Relaxed point defects in Hf3ZrN4 (P63/mmc)

Each is one defect in a periodic cell, named by the atoms that it adds and removes. Nearby atoms may have rearranged, and its site needn't be the most stable one. Unless it was free, the lattice is the bulk crystal's, which may come from another functional.

One N vacancy (Hf42N55Zr14), relaxed in r2SCAN:
111
Lattice="6.3886 5.5327 0 1.5971 -8.299 0 -14.3743 -8.299 -21.244" pbc="T T T"
Hf -11.199 -13.846 -21.238
Hf -12.775 -11.098 -21.227
Hf -9.556 -11.047 -21.228
Hf -6.39 -11.037 -21.236
Hf -11.213 -8.285 -21.227
Hf -7.959 -8.309 -21.236
Hf -9.582 -5.533 -21.23
N -11.155 -11.962 -19.916
N -8.002 -12.014 -19.909
N -12.767 -9.254 -19.916
N -9.616 -9.212 -19.917
N -11.149 -6.454 -19.91
N -8.002 -6.43 -19.909
Hf -9.604 -12.924 -18.625
Hf -7.999 -10.158 -18.614
Hf -11.181 -10.144 -18.619
Hf -4.774 -10.148 -18.617
Hf -9.56 -7.388 -18.626
Hf -6.395 -7.359 -18.618
Hf -7.986 -4.586 -18.628
N -9.583 -11.07 -17.372
N -6.39 -11.073 -17.357
N -11.178 -8.295 -17.372
N -7.993 -8.297 -17.356
N -4.787 -8.297 -17.358
N -9.583 -5.534 -17.381
N -6.393 -5.533 -17.371
Zr -6.39 -9.222 -15.956
Zr -7.988 -11.987 -15.935
Zr -9.575 -9.224 -15.933
Zr -3.196 -9.224 -15.935
Zr -7.984 -6.456 -15.935
Zr -4.799 -6.462 -15.934
Zr -6.392 -3.681 -15.934
N -6.39 -11.064 -14.494
N -7.984 -8.301 -14.494
N -4.794 -8.301 -14.495
N -9.584 -5.534 -14.496
N -6.39 -5.536 -14.496
N -3.191 -5.535 -14.496
N -4.794 -2.765 -14.495
Hf -4.794 -10.143 -13.253
Hf -3.194 -7.377 -13.255
Hf -7.984 -4.615 -13.259
Hf -4.791 -4.612 -13.267
Hf -3.194 -1.845 -13.258
Hf -7.987 -10.144 -13.25
Hf -6.389 -7.378 -13.248
N -6.385 -9.224 -11.961
N -3.196 -9.221 -11.958
N -4.789 -6.451 -11.961
N -1.594 -6.458 -11.959
N -6.387 -3.692 -11.959
N -3.2 -3.688 -11.96
N -1.602 -0.92 -11.959
Hf -4.794 -8.298 -10.621
Hf -1.595 -8.299 -10.625
Hf -6.389 -5.538 -10.624
Hf -3.194 -5.531 -10.624
Hf -0.004 -5.53 -10.622
Hf -4.79 -2.766 -10.623
Hf -1.593 -2.767 -10.627
N -4.79 -10.147 -9.29
N -3.193 -7.378 -9.288
N 0.001 -7.376 -9.29
N -4.793 -4.609 -9.289
N -1.599 -4.61 -9.286
N -3.196 -1.842 -9.288
N 0 -1.843 -9.284
Hf -3.2 -9.22 -7.993
Hf -1.597 -6.456 -7.996
Hf 1.595 -6.454 -7.994
Hf -3.193 -3.689 -7.997
Hf 0.002 -3.686 -7.997
Hf -1.599 -0.921 -7.997
Hf 1.599 -0.919 -7.997
N -1.595 -8.298 -6.753
N -3.196 -5.53 -6.752
N -0.001 -5.529 -6.752
N 3.198 -5.532 -6.753
N -1.596 -2.766 -6.752
N 1.597 -2.766 -6.752
N -0.002 -0.003 -6.752
Zr 0 -7.373 -5.308
Zr -1.598 -4.61 -5.315
Zr 1.6 -4.611 -5.308
Zr -3.192 -1.843 -5.314
Zr 0.001 -1.844 -5.314
Zr 3.196 -1.843 -5.314
Zr 1.595 0.922 -5.309
N 0.004 -5.534 -3.871
N 3.192 -5.535 -3.87
N -1.596 -2.766 -3.862
N 1.598 -2.763 -3.87
N 4.79 -2.767 -3.87
N 0.002 0.006 -3.87
N 3.197 -0.001 -3.87
Hf 1.598 -6.454 -2.565
Hf 0.01 -3.701 -2.644
Hf 3.19 -3.697 -2.626
Hf -1.589 -0.907 -2.642
Hf 1.592 -0.913 -2.626
Hf 4.804 -0.921 -2.627
Hf 3.179 1.845 -2.642
N 1.592 -4.57 -1.359
N 6.357 -1.868 -1.356
N 1.634 0.907 -1.359
N 4.796 -4.607 -1.325
N 0.001 -1.847 -1.326
N 3.197 -1.844 -1.323
N 4.788 0.922 -1.325
